Relaxed surfaces of LaAl2Ge2 (P-3m1)

Miller indices refer to the conventional cell with roughly a = 4.3 Å, c = 7.1 Å. A slab's termination, or an adsorbate's site, needn't be the most stable one. Unless it was free, the lattice is the bulk crystal's, which may come from another functional.

A (10-11) slab (10 Al, 10 Ge and 5 La atoms), relaxed in r2SCAN:
25
Lattice="4.2853 0 0 2.1427 7.9847 0 0 0 30.7703" pbc="T T F"
Al 2.143 1.69 8.369
Ge 4.285 0.501 8.592
Ge 2.143 4.076 8.854
La 4.285 6.27 8.93
Al 4.285 2.922 9.813
Al 2.143 7.95 11.113
Ge 4.285 6.794 11.908
La 2.143 4.484 12.121
Ge 4.285 2.221 12.294
Al 2.143 1.089 13.096
Al 4.285 6.239 14.389
Ge 2.143 5.099 15.185
La 4.285 2.81 15.385
Ge 2.143 0.521 15.586
Al 2.143 7.366 16.381
Al 2.143 4.531 17.675
Ge 4.285 3.399 18.477
La 2.143 1.136 18.649
Ge 2.143 6.811 18.863
Al 4.285 5.654 19.657
Al 4.285 2.698 20.958
La 2.143 7.334 21.84
Ge 2.143 1.544 21.916
Ge 4.285 5.119 22.178
Al 2.143 3.93 22.402

A (11-22) slab (12 Al, 12 Ge and 6 La atoms), relaxed in r2SCAN:
30
Lattice="7.4224 0 0 0 8.2672 0 0 0 26.4664" pbc="T T F"
Ge 1.353 0.567 7.757
La 0.084 6.159 8.714
Al 6.617 1.061 8.796
Al 1.338 2.923 9.037
Ge 6.135 3.4 9.426
Ge 4.94 7.651 9.647
Al 2.437 0.05 9.956
La 3.714 4.927 10.463
Al 4.948 1.694 10.976
Ge 2.482 2.224 11.35
Ge 1.236 6.585 11.488
Al 6.178 7.154 11.83
La 0.005 3.805 12.31
Al 1.26 0.538 12.803
Ge 6.199 1.087 13.173
Ge 4.935 5.451 13.293
Al 2.451 6 13.663
La 3.706 2.733 14.156
Al 4.956 7.652 14.636
Ge 2.475 8.221 14.978
Ge 1.229 4.315 15.117
Al 6.186 4.845 15.49
La 7.42 1.611 16.003
Al 1.274 6.489 16.51
Ge 6.194 7.155 16.82
Ge 4.999 3.139 17.04
Al 2.373 3.616 17.43
Al 4.516 5.477 17.67
La 3.627 0.379 17.752
Ge 2.358 5.971 18.709

A (10-13) slab (12 Al, 12 Ge and 6 La atoms), relaxed in r2SCAN:
30
Lattice="4.2853 0 0 2.1427 13.1886 0 0 0 27.5178" pbc="T T F"
Ge 2.143 1.712 7.911
Al 4.285 0.388 8.193
La 4.285 3.669 8.771
Ge 2.143 5.935 9.537
Al 4.285 7.41 9.568
Al 4.285 10.091 9.706
Ge 2.143 11.531 9.675
La 2.143 0.488 10.784
Al 2.143 4.171 11.516
Ge 4.285 2.728 11.702
Al 2.143 7.211 11.807
Ge 4.285 8.659 11.926
La 2.143 10.693 12.699
Al 4.285 0.998 13.643
Ge 2.143 5.527 13.748
Ge 4.285 12.766 13.77
Al 4.285 4.106 13.875
La 4.285 7.599 14.819
Ge 2.143 9.633 15.592
Al 4.285 11.082 15.711
Ge 4.285 2.376 15.815
Al 2.143 0.933 16.001
La 2.143 4.616 16.734
Ge 4.285 6.761 17.843
Al 2.143 8.201 17.812
Al 2.143 10.883 17.95
Ge 4.285 12.358 17.981
La 4.285 1.435 18.747
Al 4.285 4.716 19.325
Ge 2.143 3.391 19.607

A (10-12) slab (12 Al, 12 Ge and 6 La atoms), relaxed in r2SCAN:
30
Lattice="4.2853 0 0 0 10.2506 0 0 0 29.5253" pbc="T T F"
Ge 2.143 2.497 7.862
Al 0 1.046 8.136
La 0 4.603 8.289
Al 0 8.585 8.392
Ge 2.143 7.096 8.642
Ge 0 10.197 10.536
Al 2.143 8.761 10.659
La 2.143 2.068 10.917
Al 2.143 5.776 10.911
Ge 0 4.397 11.368
Ge 2.143 7.489 12.899
Al 0 6.132 13.26
La 0 9.709 13.532
Al 0 3.088 13.607
Ge 2.143 1.732 14.043
Ge 0 4.835 15.483
Al 2.143 3.479 15.919
La 2.143 7.108 15.993
Al 2.143 0.435 16.265
Ge 0 9.328 16.626
Ge 2.143 2.169 18.157
Al 0 0.791 18.615
La 0 4.498 18.609
Al 0 8.056 18.867
Ge 2.143 6.62 18.99
Ge 0 9.721 20.883
Al 2.143 8.232 21.133
La 2.143 1.963 21.237
Al 2.143 5.521 21.389
Ge 0 4.069 21.663

A (21-33) slab (18 Al, 18 Ge and 9 La atoms), relaxed in r2SCAN:
45
Lattice="8.2672 0 0 -1.1106 11.2833 0 0 0 26.6652" pbc="T T F"
Ge 0.59 6.449 7.832
La 6.153 7.834 8.6
Al 1.101 8.724 8.559
Al 2.951 6.651 9.098
Ge 3.443 9.321 9.058
Ge -0.625 10.473 9.067
Al 1.047 1.565 9.538
La 6.065 0.573 9.799
Ge 3.36 2.024 10.183
Al 0.073 5.754 10.179
Ge 7.656 3.252 10.274
Al 1.761 10.76 10.416
La 4.92 4.555 10.936
Al 7.15 9.652 11.447
Ge 6.588 7.152 11.517
Al 1.661 3.418 11.616
Ge 2.23 5.911 11.572
La 3.804 8.518 12.132
Al 7.148 2.347 12.633
Ge 5.472 11.129 12.705
Al 0.537 7.349 12.808
Ge 1.07 9.862 12.76
La 3.825 1.19 13.333
Ge 5.469 3.802 13.905
Al 6.002 6.315 13.857
Al 0.502 0.034 14.033
Ge 1.067 2.535 13.96
La 2.734 5.146 14.534
Al 4.878 10.246 15.049
Ge -0.05 6.511 15.148
Ge 4.309 7.753 15.093
Al 7.656 4.012 15.218
La 1.618 9.109 15.729
Al 4.778 2.904 16.249
Ge 7.15 10.412 16.391
Ge 4.289 0.357 16.482
Al 6.466 7.91 16.486
La 1.584 1.807 16.866
Al 6.602 0.816 17.127
Ge 7.163 3.191 17.598
Ge 3.096 4.343 17.607
Al 3.587 7.013 17.567
Al 5.437 4.939 18.106
La 0.385 5.83 18.065
Ge 5.948 7.215 18.833

A (21-32) slab (16 Al, 16 Ge and 8 La atoms), relaxed in r2SCAN:
40
Lattice="8.2672 0 0 -3.8246 10.4312 0 0 0 25.3204" pbc="T T F"
Ge 4.913 3.981 7.754
La 2.258 2.673 8.199
Al -0.938 3.847 8.189
Ge 7.8 1.221 8.319
Al 2.288 9.851 8.781
Ge 3.76 0.093 9.059
Al 5.436 2.072 9.307
Al 0.963 5.542 9.396
La -2.764 9.12 9.423
Ge 2.723 7.552 9.605
Ge -1.158 6.625 10.313
La 4.441 5.15 10.592
Al 0.524 8.523 10.638
Al -0.018 1.733 10.788
Ge 1.675 3.651 11.039
Ge 6.076 2.704 11.784
Al -0.537 4.681 11.868
La 3.341 1.234 12.032
Al 3.29 8.24 12.032
Ge -3.247 10.141 12.258
Ge 1.151 9.236 13.062
Al 6.705 0.706 13.288
La -1.612 7.712 13.288
Al 2.266 4.266 13.452
Ge 3.92 6.243 13.536
Ge 0.053 5.296 14.282
Al 1.747 7.213 14.532
Al 1.205 0.424 14.683
La 5.555 3.797 14.728
Ge 2.886 2.321 15.008
Ge 7.273 1.394 15.715
Al 0.765 3.404 15.924
La 0.668 10.258 15.897
Al 4.56 6.874 16.013
Ge -2.031 8.854 16.262
Al 3.883 9.526 16.54
Ge 2.196 7.725 17.002
Al 2.667 5.1 17.132
La -0.529 6.274 17.121
Ge 5.083 4.966 17.566

A (31-41) slab (22 Al, 22 Ge and 11 La atoms), relaxed in r2SCAN:
55
Lattice="8.2672 0 0 0.4927 13.3524 0 0 0 26.6278" pbc="T T F"
Ge 1.728 0.179 7.843
La 1.727 10.613 8.299
Ge 1.162 7.496 8.504
Al 2.587 2.309 8.756
Ge 7.76 3.702 8.771
Al 7.423 6.157 8.842
Al 1.729 4.939 9.186
Al 4.965 9.783 9.229
La 7.309 0.755 9.256
Ge 7.209 11.053 9.487
Ge 5.47 7.316 9.857
La 4.958 4.254 10.2
Al 7.729 8.626 10.201
Al 2.753 13.211 10.278
Ge 4.446 1.236 10.555
Ge 3.297 10.803 10.954
La 2.734 7.721 11.169
Al 5.535 12.102 11.169
Al 8.257 3.461 11.272
Ge 2.235 4.69 11.711
Ge 0.544 1.014 11.898
Al 2.788 2.235 12.23
Al 6.062 6.962 12.324
La 0.505 11.292 12.282
Ge 8.273 8.258 12.726
Ge 6.563 4.515 12.923
Al 0.509 5.797 13.234
La 6.046 1.457 13.314
Al 3.809 10.47 13.394
Ge 6.021 11.752 13.705
Ge 4.312 8.009 13.902
La 3.812 4.975 14.345
Al 6.523 9.305 14.304
Al 1.036 0.68 14.398
Ge 3.281 1.901 14.73
Ge 2.082 11.577 14.917
Al 4.327 12.806 15.356
Al 7.05 4.165 15.458
La 1.584 8.546 15.458
Ge 1.02 5.464 15.674
Ge 7.646 1.679 16.073
Al 1.564 3.056 16.35
Al 4.856 7.641 16.427
La 7.626 12.013 16.428
Ge 7.114 8.951 16.771
Ge 5.376 5.214 17.141
La 4.783 2.159 17.372
Al 7.619 6.484 17.399
Al 2.588 11.328 17.442
Al 5.161 10.11 17.786
Al 1.238 0.605 17.872
Ge 4.824 12.565 17.857
Ge 3.155 8.771 18.124
La 2.59 5.654 18.329
Ge 2.097 2.735 18.784

A (21-31) slab (16 Al, 16 Ge and 8 La atoms), relaxed in r2SCAN:
40
Lattice="8.2672 0 0 2.714 9.8848 0 0 0 26.1029" pbc="T T F"
Ge 6.659 6.388 8.065
Ge 5.512 0.354 8.227
La 6.111 3.375 8.357
Al 6.217 8.846 8.357
Al 8.697 7.762 8.758
Al 1.096 2.539 9.126
Ge 1.598 0.018 9.528
Ge 3.344 3.781 9.528
La 3.886 6.819 9.631
Al 3.848 1.298 10.024
Al 7.141 5.882 10.539
La 7.145 0.283 10.927
Ge 7.714 3.397 10.939
Ge 9.398 7.057 11.094
Al 1.711 4.563 11.347
Al 4.945 9.281 11.931
Ge 5.464 6.798 12.277
La 4.936 3.692 12.356
Ge 4.431 0.619 12.482
Al 7.696 7.999 12.751
Al 8.221 2.8 13.351
Ge 0.504 0.296 13.621
La 2.713 7.108 13.747
Ge 2.186 4.002 13.826
Al 2.705 1.519 14.171
Al 5.938 6.237 14.756
Ge 6.519 3.742 15.009
La 6.057 0.632 15.176
Ge 8.202 7.402 15.164
Al 8.775 4.917 15.564
Al 3.801 9.501 16.079
La 3.763 3.981 16.472
Ge 3.338 0.897 16.575
Ge 4.306 7.018 16.575
Al 6.554 8.26 16.977
Al 7.22 3.037 17.345
Al 1.432 1.954 17.746
La 9.805 7.424 17.746
Ge 7.691 0.561 17.876
Ge 9.258 4.411 18.038
